Relaxed crystal structures

SnAsP (Pbam), relaxed in r2SCAN+rVV10:
{"group": "Pbam", "cell": {"a": 10.294, "b": 15.369, "c": 3.829}, "sites": [["Sn", "4g", 0.0792, 0.1287, 0], ["Sn", "4h", 0.2049, 0.7686, 0.5], ["P", "4g", 0.1376, 0.2884, 0], ["As", "4g", 0.2056, 0.5352, 0], ["P", "4h", 0.071, 0.9073, 0.5], ["As", "4h", 0.0901, 0.6095, 0.5]]}

SnSbP (Pbam), relaxed in r2SCAN+rVV10:
{"group": "Pbam", "cell": {"a": 10.453, "b": 15.908, "c": 4.019}, "sites": [["Sn", "4g", 0.0706, 0.1316, 0], ["Sn", "4h", 0.2087, 0.7667, 0.5], ["P", "4g", 0.1408, 0.2846, 0], ["Sb", "4g", 0.2171, 0.5209, 0], ["P", "4h", 0.0738, 0.8999, 0.5], ["Sb", "4h", 0.0756, 0.6074, 0.5]]}

CuCl2 (Pbam), relaxed in r2SCAN+rVV10:
{"group": "Pbam", "cell": {"a": 13.782, "b": 11.429, "c": 3.289}, "sites": [["Cu", "4g", 0.0792, 0.1453, 0], ["Cu", "4h", 0.3223, 0.134, 0.5], ["Cl", "4h", 0.1289, 0.0209, 0.5], ["Cl", "4h", 0.0176, 0.2594, 0.5], ["Cl", "4g", 0.3738, 0.0146, 0], ["Cl", "4g", 0.2656, 0.255, 0]]}

CuPdCl4 (Pbam), relaxed in r2SCAN+rVV10:
{"group": "Pbam", "cell": {"a": 14.329, "b": 11.251, "c": 3.322}, "sites": [["Pd", "4g", 0.072, 0.1379, 0], ["Cu", "4h", 0.3273, 0.1388, 0.5], ["Cl", "4h", 0.1306, 0.0154, 0.5], ["Cl", "4h", 0.0182, 0.2631, 0.5], ["Cl", "4g", 0.372, 0.0144, 0], ["Cl", "4g", 0.2804, 0.2635, 0]]}

CuPtCl4 (Pbam), relaxed in r2SCAN+rVV10:
{"group": "Pbam", "cell": {"a": 14.624, "b": 11.11, "c": 3.352}, "sites": [["Pt", "4g", 0.0726, 0.1394, 0], ["Cu", "4h", 0.3294, 0.1409, 0.5], ["Cl", "4h", 0.1309, 0.0195, 0.5], ["Cl", "4h", 0.0193, 0.2629, 0.5], ["Cl", "4g", 0.3708, 0.014, 0], ["Cl", "4g", 0.2875, 0.2682, 0]]}

CuPdBrCl3 (Pbam), relaxed in r2SCAN+rVV10:
{"group": "Pbam", "cell": {"a": 14.521, "b": 11.41, "c": 3.362}, "sites": [["Pd", "4g", 0.0713, 0.1484, 0], ["Cu", "4h", 0.3307, 0.1391, 0.5], ["Br", "4h", 0.1321, 0.0162, 0.5], ["Cl", "4h", 0.0186, 0.2724, 0.5], ["Cl", "4g", 0.372, 0.0155, 0], ["Cl", "4g", 0.2847, 0.262, 0]]}

CuCl2 (Pnnm), relaxed in r2SCAN+rVV10:
{"group": "Pnnm", "cell": {"a": 5.808, "b": 6.609, "c": 3.303}, "sites": [["Cu", "2a", 0, 0, 0], ["Cl", "4g", 0.2779, 0.368, 0]]}

GaSbS (Pbam), relaxed in r2SCAN+rVV10:
{"group": "Pbam", "cell": {"a": 9.778, "b": 16.691, "c": 3.826}, "sites": [["Ga", "4g", 0.0839, 0.1412, 0], ["Ga", "4h", 0.1875, 0.7484, 0.5], ["S", "4g", 0.1716, 0.2709, 0], ["Sb", "4g", 0.2318, 0.528, 0], ["S", "4h", 0.059, 0.8653, 0.5], ["Sb", "4h", 0.0682, 0.6057, 0.5]]}

CuCl2 (C2/m), relaxed in r2SCAN+rVV10:
{"group": "C2/m", "cell": {"a": 6.756, "b": 3.289, "c": 6.543, "beta": 118.98}, "sites": [["Cu", "2a", 0, 0, 0], ["Cl", "4i", 0.2715, 0, 0.7626]]}

CuCl2 (Pnma), relaxed in r2SCAN+rVV10:
{"group": "Pnma", "cell": {"a": 13.249, "b": 3.31, "c": 5.753}, "sites": [["Cu", "4c", 0.1276, 0.25, 0.0363], ["Cl", "4c", 0.0562, 0.75, 0.253], ["Cl", "4c", 0.1947, 0.75, 0.8131]]}
